Relaxed structures from a DFT study of SiMe3(NHSiMe3) adsorbed on bare β-Mo2N(001)

They can include metastable forms and reference structures, such as a clean host or a free molecule. Learned potentials proposed many of the starting structures, and made any amorphous part.

A slab (C6H19Mo64N33Si2), relaxed in r2SCAN+rVV10 with the first 48 atoms held:
124
Lattice="12.0144 0 0 0 12.0144 0 0 0 30" pbc="T T F"
Mo 3.004 0 5
Mo 9.011 0 5
Mo 0 3.004 5
Mo 6.007 3.004 5
Mo 3.004 6.007 5
Mo 9.011 6.007 5
Mo 0 9.011 5
Mo 6.007 9.011 5
N 4.505 1.502 5.111
N 10.513 1.502 5.111
N 1.502 4.505 5.111
N 7.509 4.505 5.111
N 4.505 7.509 5.111
N 10.513 7.509 5.111
N 1.502 10.513 5.111
N 7.509 10.513 5.111
Mo 0 0 5.221
Mo 6.007 0 5.221
Mo 3.004 3.004 5.221
Mo 9.011 3.004 5.221
Mo 0 6.007 5.221
Mo 6.007 6.007 5.221
Mo 3.004 9.011 5.221
Mo 9.011 9.011 5.221
Mo 1.502 1.502 6.975
Mo 7.509 1.502 6.975
Mo 4.505 4.505 6.975
Mo 10.513 4.505 6.975
Mo 1.502 7.509 6.975
Mo 7.509 7.509 6.975
Mo 4.505 10.513 6.975
Mo 10.513 10.513 6.975
N 3.004 0 7.085
N 9.011 0 7.085
N 0 3.004 7.085
N 6.007 3.004 7.085
N 3.004 6.007 7.085
N 9.011 6.007 7.085
N 0 9.011 7.085
N 6.007 9.011 7.085
Mo 4.505 1.502 7.196
Mo 10.513 1.502 7.196
Mo 1.502 4.505 7.196
Mo 7.509 4.505 7.196
Mo 4.505 7.509 7.196
Mo 10.513 7.509 7.196
Mo 1.502 10.513 7.196
Mo 7.509 10.513 7.196
N 1.498 1.491 9.073
N 7.513 1.495 9.079
N 4.504 4.508 9.086
N 10.515 4.507 9.077
N 1.504 7.514 9.063
N 7.514 7.519 9.076
N 4.503 10.51 9.069
N 10.511 10.515 9.062
Mo 2.998 3.003 9.183
Mo 9.01 3.008 9.181
Mo 0.007 6.009 9.169
Mo 6.01 6.012 9.185
Mo 2.992 9.011 9.182
Mo 9.022 9.033 9.191
Mo 6.011 12.01 9.184
Mo 12.004 11.991 9.186
Mo 3.018 0.015 9.297
Mo 0 3.001 9.301
Mo 6.003 3.002 9.305
Mo 3.002 6.016 9.312
Mo 9.008 6.004 9.297
Mo 6.005 9.008 9.303
Mo 12.006 9.014 9.316
Mo 9.028 12.008 9.334
Mo 4.505 1.515 10.963
Mo 10.516 1.516 10.972
Mo 1.499 4.512 10.973
Mo 7.505 4.506 10.969
Mo 4.505 7.514 10.969
Mo 10.494 7.473 10.951
Mo 1.524 10.535 10.978
Mo 4.518 10.527 11.05
Mo 7.51 10.512 10.997
Mo 7.517 1.518 11.063
Mo 1.519 1.555 11.058
Mo 4.497 4.513 11.073
Mo 10.487 4.477 11.066
Mo 1.47 7.515 11.07
Mo 7.474 7.458 11.061
Mo 10.564 10.46 11.145
N 0.005 0.036 11.321
N 5.993 0.029 11.346
N 12.004 5.982 11.33
N 3.017 9.003 11.34
N 9.01 8.968 11.313
N 3.012 3.022 11.379
N 8.995 3.004 11.377
N 5.991 5.99 11.382
H 2.149 11.148 12.91
H 7.963 11.481 13.041
H 7.325 9.747 13.061
H 11.868 7.567 13.363
H 1.602 7.976 13.394
N 10.747 10.456 13.629
H 10.838 11.475 13.563
C 7.729 10.591 13.657
C 0.641 8.064 13.934
C 1.687 11.01 13.91
H 9.251 7.692 13.951
H 1.43 0.013 14.223
Si 0.277 9.86 14.324
H 6.918 10.888 14.325
H 2.534 10.683 14.524
Si 9.268 10.081 14.574
H 0.781 7.492 14.856
C 9.253 8.248 14.896
H 8.334 7.982 15.426
H 10.092 7.891 15.495
H 9.304 0.151 15.904
C 9.195 11.103 16.142
C 0.279 9.959 16.201
H 1.263 9.612 16.532
H 0.152 10.979 16.57
H 8.203 10.98 16.586
H 11.552 9.324 16.687
H 9.931 10.85 16.901

A slab (C6H19Mo64N33Si2), relaxed in r2SCAN+rVV10 with the first 48 atoms held:
124
Lattice="12.0144 0 0 0 12.0144 0 0 0 30" pbc="T T F"
Mo 3.004 0 5
Mo 9.011 0 5
Mo 0 3.004 5
Mo 6.007 3.004 5
Mo 3.004 6.007 5
Mo 9.011 6.007 5
Mo 0 9.011 5
Mo 6.007 9.011 5
N 4.505 1.502 5.111
N 10.513 1.502 5.111
N 1.502 4.505 5.111
N 7.509 4.505 5.111
N 4.505 7.509 5.111
N 10.513 7.509 5.111
N 1.502 10.513 5.111
N 7.509 10.513 5.111
Mo 0 0 5.221
Mo 6.007 0 5.221
Mo 3.004 3.004 5.221
Mo 9.011 3.004 5.221
Mo 0 6.007 5.221
Mo 6.007 6.007 5.221
Mo 3.004 9.011 5.221
Mo 9.011 9.011 5.221
Mo 1.502 1.502 6.975
Mo 7.509 1.502 6.975
Mo 4.505 4.505 6.975
Mo 10.513 4.505 6.975
Mo 1.502 7.509 6.975
Mo 7.509 7.509 6.975
Mo 4.505 10.513 6.975
Mo 10.513 10.513 6.975
N 3.004 0 7.085
N 9.011 0 7.085
N 0 3.004 7.085
N 6.007 3.004 7.085
N 3.004 6.007 7.085
N 9.011 6.007 7.085
N 0 9.011 7.085
N 6.007 9.011 7.085
Mo 4.505 1.502 7.196
Mo 10.513 1.502 7.196
Mo 1.502 4.505 7.196
Mo 7.509 4.505 7.196
Mo 4.505 7.509 7.196
Mo 10.513 7.509 7.196
Mo 1.502 10.513 7.196
Mo 7.509 10.513 7.196
N 1.506 1.513 9.08
N 7.511 1.499 9.052
N 4.5 4.51 9.064
N 10.513 4.503 9.074
N 1.511 7.5 9.073
N 7.498 7.505 9.079
N 4.508 10.51 9.076
N 10.511 10.515 9.088
Mo 0 0.012 9.188
Mo 3.007 3.03 9.19
Mo 9.009 2.994 9.167
Mo 0.01 5.993 9.184
Mo 5.982 5.999 9.194
Mo 3.021 9.001 9.19
Mo 9.002 9.013 9.187
Mo 6.02 12.012 9.165
Mo 9.005 0.006 9.315
Mo 0.001 3.005 9.306
Mo 6.005 3.01 9.309
Mo 3.017 6.001 9.336
Mo 9.017 6.017 9.295
Mo -0.001 9.015 9.3
Mo 6.005 9.008 9.308
Mo 2.993 12.007 9.296
Mo 4.479 1.457 10.945
Mo 10.514 1.507 10.97
Mo 1.508 4.51 10.994
Mo 7.545 4.527 10.953
Mo 4.504 7.499 11.005
Mo 10.509 7.522 10.963
Mo 1.49 10.517 10.969
Mo 7.504 10.512 10.969
Mo 1.474 1.456 11.069
Mo 7.471 1.538 11.071
Mo 4.566 4.446 11.142
Mo 10.522 4.536 11.059
Mo 1.473 7.536 11.052
Mo 7.559 7.543 11.064
Mo 4.476 10.516 11.063
Mo 10.508 10.516 11.074
N 3.002 2.966 11.324
N 9.032 3.01 11.323
N 6.048 6.011 11.32
N 6.005 11.999 11.327
N 12.004 6.035 11.351
N 2.978 9.024 11.352
N 9.024 9.031 11.386
N 11.994 12.003 11.382
H 7.707 2.463 13.127
H 1.701 4.102 13.209
H 3.425 7.616 13.234
H 6.235 1.41 13.324
H 5.117 6.972 13.252
H 3.976 3.291 13.492
H 1.211 5.808 13.502
N 4.575 4.107 13.647
H 7.499 5.39 13.696
C 6.918 2.115 13.813
C 4.178 7.07 13.82
C 1.775 4.963 13.903
Si 3.545 5.389 14.355
H 7.429 1.567 14.61
Si 6.022 3.585 14.564
C 7.158 5.053 14.684
H 4.414 7.707 14.677
H 1.234 4.618 14.791
H 6.683 5.911 15.169
H 8.048 4.796 15.263
H 4.716 2.244 16.205
C 3.536 5.477 16.228
C 5.552 2.948 16.266
H 2.818 6.265 16.482
H 6.404 2.398 16.673
H 3.196 4.559 16.708
H 4.494 5.767 16.663
H 5.287 3.721 16.983

A slab (C6H19Mo64N33Si2), relaxed in r2SCAN+rVV10 with the first 48 atoms held:
124
Lattice="12.0144 0 0 0 12.0144 0 0 0 30" pbc="T T F"
Mo 3.004 0 5
Mo 9.011 0 5
Mo 0 3.004 5
Mo 6.007 3.004 5
Mo 3.004 6.007 5
Mo 9.011 6.007 5
Mo 0 9.011 5
Mo 6.007 9.011 5
N 4.505 1.502 5.111
N 10.513 1.502 5.111
N 1.502 4.505 5.111
N 7.509 4.505 5.111
N 4.505 7.509 5.111
N 10.513 7.509 5.111
N 1.502 10.513 5.111
N 7.509 10.513 5.111
Mo 0 0 5.221
Mo 6.007 0 5.221
Mo 3.004 3.004 5.221
Mo 9.011 3.004 5.221
Mo 0 6.007 5.221
Mo 6.007 6.007 5.221
Mo 3.004 9.011 5.221
Mo 9.011 9.011 5.221
Mo 1.502 1.502 6.975
Mo 7.509 1.502 6.975
Mo 4.505 4.505 6.975
Mo 10.513 4.505 6.975
Mo 1.502 7.509 6.975
Mo 7.509 7.509 6.975
Mo 4.505 10.513 6.975
Mo 10.513 10.513 6.975
N 3.004 0 7.085
N 9.011 0 7.085
N 0 3.004 7.085
N 6.007 3.004 7.085
N 3.004 6.007 7.085
N 9.011 6.007 7.085
N 0 9.011 7.085
N 6.007 9.011 7.085
Mo 4.505 1.502 7.196
Mo 10.513 1.502 7.196
Mo 1.502 4.505 7.196
Mo 7.509 4.505 7.196
Mo 4.505 7.509 7.196
Mo 10.513 7.509 7.196
Mo 1.502 10.513 7.196
Mo 7.509 10.513 7.196
N 1.509 1.5 9.077
N 7.502 1.498 9.073
N 4.506 4.506 9.066
N 10.513 4.506 9.084
N 1.511 7.516 9.073
N 7.503 7.513 9.077
N 4.506 10.515 9.068
N 10.515 10.513 9.08
Mo 0.003 0.002 9.185
Mo 3.008 2.997 9.177
Mo 9.008 2.996 9.181
Mo 0 6.015 9.181
Mo 6.006 6.013 9.18
Mo 3.026 9.024 9.196
Mo 9.013 9.005 9.178
Mo 5.987 12.007 9.186
Mo 0.004 3.007 9.303
Mo 6.017 3.01 9.3
Mo 2.998 6.004 9.3
Mo 9.009 6.003 9.303
Mo 0 9.013 9.301
Mo 6.001 9.025 9.33
Mo 3.004 12 9.328
Mo 9.009 12.011 9.3
Mo 4.517 1.518 10.993
Mo 10.519 1.501 10.972
Mo 1.495 4.511 10.962
Mo 4.505 4.507 11.046
Mo 7.517 4.5 10.964
Mo 4.503 7.487 10.997
Mo 10.512 7.509 10.969
Mo 1.482 10.515 10.972
Mo 7.529 10.515 10.971
Mo 1.48 1.493 11.063
Mo 7.564 1.517 11.059
Mo 10.515 4.503 11.071
Mo 1.457 7.48 11.057
Mo 7.531 7.523 11.063
Mo 4.479 10.519 11.149
Mo 10.5 10.513 11.068
N 2.976 3.028 11.327
N 6.038 5.984 11.334
N 2.964 8.999 11.321
N 6.041 12.008 11.309
N 9.03 3.008 11.378
N 11.994 5.999 11.381
N 9.023 9.006 11.371
N 12.002 12.013 11.375
H 3.68 1.497 13.047
H 3.722 7.082 12.998
H 5.524 1.641 13.073
H 5.44 7.719 13.163
H 5.597 10.241 13.511
C 4.601 1.511 13.662
C 4.486 7.52 13.68
N 4.613 10.479 13.678
H 1.679 10.033 13.755
H 1.545 8.306 14.054
H 4.518 2.404 14.289
H 4.695 6.716 14.39
C 1.997 9.23 14.43
Si 3.859 9.074 14.491
Si 4.605 11.969 14.672
H 2.161 0.152 14.982
H 7.029 11.938 15.087
H 1.563 9.435 15.411
C 3.019 0.078 15.656
C 6.143 11.969 15.729
H 3.063 1.014 16.22
H 6.202 0.874 16.317
H 5.516 8.711 16.305
C 4.44 8.904 16.269
H 6.198 11.125 16.417
H 2.821 11.291 16.365
H 3.943 8.029 16.7
H 4.229 9.752 16.919

A slab (C6H19Mo64N33Si2), relaxed in r2SCAN+rVV10 with the first 48 atoms held:
124
Lattice="12.0144 0 0 0 12.0144 0 0 0 30" pbc="T T F"
Mo 3.004 0 5
Mo 9.011 0 5
Mo 0 3.004 5
Mo 6.007 3.004 5
Mo 3.004 6.007 5
Mo 9.011 6.007 5
Mo 0 9.011 5
Mo 6.007 9.011 5
N 4.505 1.502 5.111
N 10.513 1.502 5.111
N 1.502 4.505 5.111
N 7.509 4.505 5.111
N 4.505 7.509 5.111
N 10.513 7.509 5.111
N 1.502 10.513 5.111
N 7.509 10.513 5.111
Mo 0 0 5.221
Mo 6.007 0 5.221
Mo 3.004 3.004 5.221
Mo 9.011 3.004 5.221
Mo 0 6.007 5.221
Mo 6.007 6.007 5.221
Mo 3.004 9.011 5.221
Mo 9.011 9.011 5.221
Mo 1.502 1.502 6.975
Mo 7.509 1.502 6.975
Mo 4.505 4.505 6.975
Mo 10.513 4.505 6.975
Mo 1.502 7.509 6.975
Mo 7.509 7.509 6.975
Mo 4.505 10.513 6.975
Mo 10.513 10.513 6.975
N 3.004 0 7.085
N 9.011 0 7.085
N 0 3.004 7.085
N 6.007 3.004 7.085
N 3.004 6.007 7.085
N 9.011 6.007 7.085
N 0 9.011 7.085
N 6.007 9.011 7.085
Mo 4.505 1.502 7.196
Mo 10.513 1.502 7.196
Mo 1.502 4.505 7.196
Mo 7.509 4.505 7.196
Mo 4.505 7.509 7.196
Mo 10.513 7.509 7.196
Mo 1.502 10.513 7.196
Mo 7.509 10.513 7.196
N 1.505 1.497 9.066
N 7.509 1.506 9.078
N 4.496 4.502 9.074
N 10.516 4.508 9.058
N 1.497 7.505 9.071
N 7.513 7.509 9.086
N 4.499 10.517 9.077
N 10.522 10.516 9.077
Mo 0.023 0.002 9.185
Mo 6.009 0.004 9.185
Mo 2.98 2.991 9.189
Mo 9.011 3.018 9.163
Mo 6.009 6.002 9.184
Mo 12.011 5.996 9.18
Mo 2.994 9.014 9.182
Mo 9.019 9.013 9.186
Mo 2.996 0.014 9.334
Mo 0.007 3.003 9.314
Mo 6.001 3 9.302
Mo 3.02 6.021 9.297
Mo 9.022 6.007 9.314
Mo 6.007 9.007 9.302
Mo 12.012 9.01 9.305
Mo 9.004 12.01 9.295
Mo 10.464 1.477 10.941
Mo 4.513 1.507 10.972
Mo 1.529 4.532 10.979
Mo 7.512 4.5 10.97
Mo 4.522 7.506 10.96
Mo 10.519 7.513 10.97
Mo 1.512 10.527 10.998
Mo 7.51 10.508 10.97
Mo 7.481 1.469 11.067
Mo 1.441 1.57 11.139
Mo 4.555 4.525 11.058
Mo 10.526 4.473 11.077
Mo 1.523 7.53 11.053
Mo 7.515 7.498 11.072
Mo 4.527 10.509 11.058
Mo 10.458 10.491 11.065
N 11.976 0.001 11.31
N 3.036 3.014 11.325
N 8.984 2.992 11.319
N -0.001 6.027 11.329
N 3.037 8.993 11.342
N 6.025 6.014 11.382
N 8.993 8.995 11.379
N 6.002 11.997 11.381
H 2.539 10.961 12.864
H 1.99 5.102 13.031
H 10.368 3.215 13.343
H 11.071 4.88 13.294
H 0.786 10.627 13.327
H 0.049 1.265 13.407
N 0.956 1.675 13.652
C 1.8 10.857 13.688
H 4.032 1.319 13.857
C 10.98 3.948 13.881
H 3.012 3.968 13.916
C 2.045 4.476 13.946
H 2.129 10.009 14.292
Si 0.661 3.294 14.355
Si 1.84 0.458 14.616
H 2.085 5.232 14.738
C 3.584 1.074 14.827
H 10.412 4.234 14.77
H 4.209 0.306 15.29
H 3.641 1.967 15.454
C 0.65 3.259 16.231
H 11.979 11.972 16.173
C 1.049 0.065 16.268
H 11.894 2.607 16.644
H 0.426 4.28 16.556
H 1.437 11.112 16.601
H 1.609 2.984 16.673
H 1.25 0.788 17.055

A slab (C6H19Mo64N33Si2), relaxed in r2SCAN+rVV10 with the first 48 atoms held:
124
Lattice="12.0144 0 0 0 12.0144 0 0 0 30" pbc="T T F"
Mo 3.004 0 5
Mo 9.011 0 5
Mo 0 3.004 5
Mo 6.007 3.004 5
Mo 3.004 6.007 5
Mo 9.011 6.007 5
Mo 0 9.011 5
Mo 6.007 9.011 5
N 4.505 1.502 5.111
N 10.513 1.502 5.111
N 1.502 4.505 5.111
N 7.509 4.505 5.111
N 4.505 7.509 5.111
N 10.513 7.509 5.111
N 1.502 10.513 5.111
N 7.509 10.513 5.111
Mo 0 0 5.221
Mo 6.007 0 5.221
Mo 3.004 3.004 5.221
Mo 9.011 3.004 5.221
Mo 0 6.007 5.221
Mo 6.007 6.007 5.221
Mo 3.004 9.011 5.221
Mo 9.011 9.011 5.221
Mo 1.502 1.502 6.975
Mo 7.509 1.502 6.975
Mo 4.505 4.505 6.975
Mo 10.513 4.505 6.975
Mo 1.502 7.509 6.975
Mo 7.509 7.509 6.975
Mo 4.505 10.513 6.975
Mo 10.513 10.513 6.975
N 3.004 0 7.085
N 9.011 0 7.085
N 0 3.004 7.085
N 6.007 3.004 7.085
N 3.004 6.007 7.085
N 9.011 6.007 7.085
N 0 9.011 7.085
N 6.007 9.011 7.085
Mo 4.505 1.502 7.196
Mo 10.513 1.502 7.196
Mo 1.502 4.505 7.196
Mo 7.509 4.505 7.196
Mo 4.505 7.509 7.196
Mo 10.513 7.509 7.196
Mo 1.502 10.513 7.196
Mo 7.509 10.513 7.196
N 1.502 1.504 9.051
N 7.513 1.5 9.062
Mo 2.981 2.996 9.071
N 4.501 4.498 9.064
N 10.498 4.502 9.078
N 1.49 7.498 9.076
N 7.507 7.509 9.091
N 4.505 10.512 9.081
N 10.525 10.532 9.077
Mo 0.018 0.044 9.204
Mo 9.015 2.998 9.153
Mo 5.986 5.983 9.206
Mo 12.009 5.981 9.2
Mo 3.008 9.007 9.18
Mo 9.022 9.02 9.188
Mo 6.03 12.003 9.181
Mo 6.003 3.019 9.304
Mo 11.993 2.984 9.251
Mo 3.002 6.018 9.291
Mo 9.006 6.009 9.316
Mo 6.007 9.01 9.303
Mo 12.01 9.008 9.302
Mo 3.002 12.011 9.297
Mo 8.991 11.99 9.304
Mo 4.518 1.482 10.942
Mo 4.515 7.545 10.945
Mo 7.423 1.478 11.046
Mo 10.477 1.519 11.048
Mo 7.507 4.503 10.98
Mo 10.512 7.506 10.975
Mo 1.513 10.5 10.958
Mo 7.505 10.497 10.958
Mo 1.387 1.545 11.114
N 3.073 2.927 11.132
Mo 1.645 4.537 11.061
Mo 10.651 4.51 11.085
Mo 4.486 4.631 11.096
Mo 7.513 7.496 11.075
Mo 1.497 7.567 11.055
Mo 10.471 10.434 11.077
Mo 4.474 10.543 11.063
N 8.947 3.037 11.263
N 11.995 11.909 11.311
N 6.021 6.05 11.395
N 0.039 6.071 11.356
N 3.026 9.012 11.387
N 8.976 8.977 11.388
N 6.01 11.97 11.385
Si 11.909 2.716 12.887
C 2.831 4.963 12.974
H 2.105 1.187 13.093
H 3.955 4.869 13.113
N 10.424 1.714 13.295
H 9.652 2.384 13.323
H 2.606 5.935 13.425
H 9.922 10.349 13.36
H 7.698 0.179 13.669
C 1.302 1.678 13.701
H 2.501 4.177 13.659
H 10.684 4.803 13.653
H 11.633 10.8 13.673
C 11.555 4.217 14
H 0.375 4.916 14.047
C 10.62 10.817 14.079
H 0.881 0.852 14.273
H 1.868 2.334 14.365
Si 10.009 0.512 14.518
C 8.145 0.507 14.616
H 7.747 1.499 14.849
H 10.606 10.155 14.95
H 11.299 3.869 15.006
H 7.791 11.837 15.392
C 10.688 1.027 16.185
H 11.777 1.085 16.21
H 10.296 2.005 16.475
H 10.378 0.311 16.951

A slab (C6H19Mo64N33Si2), relaxed in rev-vdW-DF2 with the first 48 atoms held:
124
Lattice="12.0456 0 0 0 12.0456 0 0 0 30.078" pbc="T T F"
Mo 3.012 0 5.013
Mo 9.034 0 5.013
Mo 0 3.012 5.013
Mo 6.023 3.012 5.013
Mo 3.012 6.023 5.013
Mo 9.034 6.023 5.013
Mo 0 9.034 5.013
Mo 6.023 9.034 5.013
N 4.517 1.506 5.124
N 10.54 1.506 5.124
N 1.506 4.517 5.124
N 7.529 4.517 5.124
N 4.517 7.529 5.124
N 10.54 7.529 5.124
N 1.506 10.54 5.124
N 7.529 10.54 5.124
Mo 0 0 5.235
Mo 6.023 0 5.235
Mo 3.012 3.012 5.235
Mo 9.034 3.012 5.235
Mo 0 6.023 5.235
Mo 6.023 6.023 5.235
Mo 3.012 9.034 5.235
Mo 9.034 9.034 5.235
Mo 1.506 1.506 6.993
Mo 7.529 1.506 6.993
Mo 4.517 4.517 6.993
Mo 10.54 4.517 6.993
Mo 1.506 7.529 6.993
Mo 7.529 7.529 6.993
Mo 4.517 10.54 6.993
Mo 10.54 10.54 6.993
N 3.012 0 7.103
N 9.034 0 7.103
N 0 3.012 7.103
N 6.023 3.012 7.103
N 3.012 6.023 7.103
N 9.034 6.023 7.103
N 0 9.034 7.103
N 6.023 9.034 7.103
Mo 4.517 1.506 7.215
Mo 10.54 1.506 7.215
Mo 1.506 4.517 7.215
Mo 7.529 4.517 7.215
Mo 4.517 7.529 7.215
Mo 10.54 7.529 7.215
Mo 1.506 10.54 7.215
Mo 7.529 10.54 7.215
N 1.503 1.497 9.098
N 7.533 1.499 9.104
N 4.516 4.519 9.11
N 10.541 4.517 9.102
N 1.506 7.533 9.093
N 7.532 7.536 9.102
N 4.515 10.538 9.096
N 10.539 10.541 9.093
Mo 3.006 3.012 9.204
Mo 9.033 3.014 9.202
Mo 0.004 6.022 9.194
Mo 6.024 6.026 9.206
Mo 3.001 9.036 9.208
Mo 9.043 9.054 9.218
Mo 6.028 12.042 9.207
Mo 12.036 12.025 9.212
Mo 3.021 0.011 9.317
Mo 0 3.009 9.321
Mo 6.02 3.011 9.323
Mo 3.01 6.03 9.331
Mo 9.034 6.021 9.318
Mo 6.021 9.031 9.321
Mo 12.039 9.039 9.335
Mo 9.052 12.04 9.353
Mo 4.516 1.517 11.003
Mo 10.54 1.52 11.013
Mo 1.505 4.522 11.012
Mo 7.526 4.519 11.01
Mo 4.519 7.531 11.008
Mo 10.524 7.493 10.992
Mo 7.526 10.541 11.032
Mo 1.525 10.559 11.014
Mo 7.537 1.526 11.095
Mo 1.522 1.552 11.091
Mo 4.513 4.521 11.104
Mo 10.521 4.497 11.099
Mo 1.482 7.532 11.1
Mo 7.5 7.484 11.094
Mo 4.524 10.55 11.083
Mo 10.587 10.492 11.183
N 0.005 0.033 11.347
N 9.034 8.994 11.341
N 6.008 0.027 11.362
N 3.018 3.028 11.395
N 9.022 3.016 11.393
N 6.01 6.008 11.398
N 12.041 6.002 11.356
N 3.022 9.027 11.367
H 2.144 11.176 12.96
H 7.339 9.763 13.084
H 7.949 11.531 13.069
H 11.845 7.609 13.447
H 1.564 7.997 13.45
H 10.849 11.541 13.599
N 10.758 10.512 13.663
C 7.723 10.627 13.684
H 9.256 7.73 14.046
C 0.607 8.102 14.009
C 1.686 11.057 13.973
H 1.434 0.042 14.276
H 6.891 10.909 14.347
Si 0.261 9.912 14.387
Si 9.267 10.145 14.623
H 2.54 10.726 14.591
H 0.754 7.532 14.943
C 9.249 8.31 14.986
H 8.315 8.06 15.515
H 10.085 7.963 15.609
H 9.307 0.23 15.904
C 9.19 11.213 16.171
C 0.251 10.029 16.274
H 1.239 9.677 16.614
H 0.13 11.062 16.633
H 8.188 11.104 16.618
H 11.544 9.399 16.767
H 9.928 10.972 16.943

A slab (C6H19Mo64N33Si2), relaxed in vdW-DF2 with the first 48 atoms held:
124
Lattice="12.3616 0 0 0 12.3616 0 0 0 30.867" pbc="T T F"
Mo 3.091 0 5.144
Mo 9.271 0 5.144
Mo 0 3.091 5.144
Mo 6.181 3.091 5.144
Mo 3.091 6.181 5.144
Mo 9.271 6.181 5.144
Mo 0 9.271 5.144
Mo 6.181 9.271 5.144
N 4.635 1.545 5.259
N 10.817 1.545 5.259
N 1.545 4.635 5.259
N 7.726 4.635 5.259
N 4.635 7.726 5.259
N 10.817 7.726 5.259
N 1.545 10.817 5.259
N 7.726 10.817 5.259
Mo 0 0 5.372
Mo 6.181 0 5.372
Mo 3.091 3.091 5.372
Mo 9.271 3.091 5.372
Mo 0 6.181 5.372
Mo 6.181 6.181 5.372
Mo 3.091 9.271 5.372
Mo 9.271 9.271 5.372
Mo 1.545 1.545 7.177
Mo 7.726 1.545 7.177
Mo 4.635 4.635 7.177
Mo 10.817 4.635 7.177
Mo 1.545 7.726 7.177
Mo 7.726 7.726 7.177
Mo 4.635 10.817 7.177
Mo 10.817 10.817 7.177
N 3.091 0 7.29
N 9.271 0 7.29
N 0 3.091 7.29
N 6.181 3.091 7.29
N 3.091 6.181 7.29
N 9.271 6.181 7.29
N 0 9.271 7.29
N 6.181 9.271 7.29
Mo 4.635 1.545 7.404
Mo 10.817 1.545 7.404
Mo 1.545 4.635 7.404
Mo 7.726 4.635 7.404
Mo 4.635 7.726 7.404
Mo 10.817 7.726 7.404
Mo 1.545 10.817 7.404
Mo 7.726 10.817 7.404
N 1.545 1.543 9.359
N 7.728 1.542 9.359
N 4.636 4.637 9.363
N 10.816 4.636 9.36
N 1.545 7.729 9.356
N 7.726 7.73 9.36
N 4.636 10.816 9.359
N 10.816 10.817 9.361
Mo 3.089 3.091 9.459
Mo 9.272 3.091 9.458
Mo -0.001 6.18 9.456
Mo 6.18 6.182 9.46
Mo 3.088 9.274 9.464
Mo 9.267 9.275 9.467
Mo 0.001 12.358 9.464
Mo 6.187 12.356 9.465
Mo 3.096 0.005 9.617
Mo 9.276 0.002 9.623
Mo 0.003 3.093 9.618
Mo 6.181 3.091 9.618
Mo 3.089 6.181 9.62
Mo 9.273 6.182 9.617
Mo 6.18 9.271 9.619
Mo 12.36 9.271 9.618
Mo 4.637 1.548 11.322
Mo 10.819 1.546 11.322
Mo 1.544 4.638 11.325
Mo 7.725 4.637 11.322
Mo 4.635 7.729 11.321
Mo 10.811 7.717 11.316
Mo 1.552 10.824 11.315
Mo 7.726 10.818 11.329
Mo 1.55 1.558 11.409
Mo 7.731 1.561 11.409
Mo 4.635 4.635 11.414
Mo 10.809 4.629 11.412
Mo 1.546 7.723 11.408
Mo 7.714 7.706 11.41
Mo 4.63 10.815 11.409
Mo 10.825 10.813 11.417
N 0.001 0.008 11.695
N 6.178 0.009 11.687
N 3.092 3.094 11.696
N 9.27 3.092 11.699
N 6.173 6.176 11.7
N 12.36 6.176 11.686
N 3.088 9.27 11.702
N 9.276 9.257 11.684
H 7.926 10.508 13.751
H 0.416 8.397 13.93
H 1.396 11.411 13.994
H 8.163 12.114 14.488
C 7.969 11.059 14.702
H 9.275 7.999 14.796
H 10.942 11.643 14.78
C 0.446 8.379 15.027
C 1.43 11.312 15.086
N 10.895 10.71 15.186
H 6.978 10.985 15.159
H 1.435 8.023 15.335
H 12.069 7.644 15.36
H 2.433 10.965 15.35
H 1.302 12.317 15.501
Si 0.113 10.111 15.715
C 9.122 8.404 15.802
Si 9.298 10.287 15.81
H 8.119 8.115 16.13
H 9.836 7.917 16.473
C 0.226 10.004 17.606
C 9.013 10.94 17.568
H 9.125 12.028 17.605
H 1.225 9.671 17.904
H 8.001 10.7 17.91
H 11.871 9.288 18.02
H 0.04 10.973 18.078
H 9.716 10.511 18.285
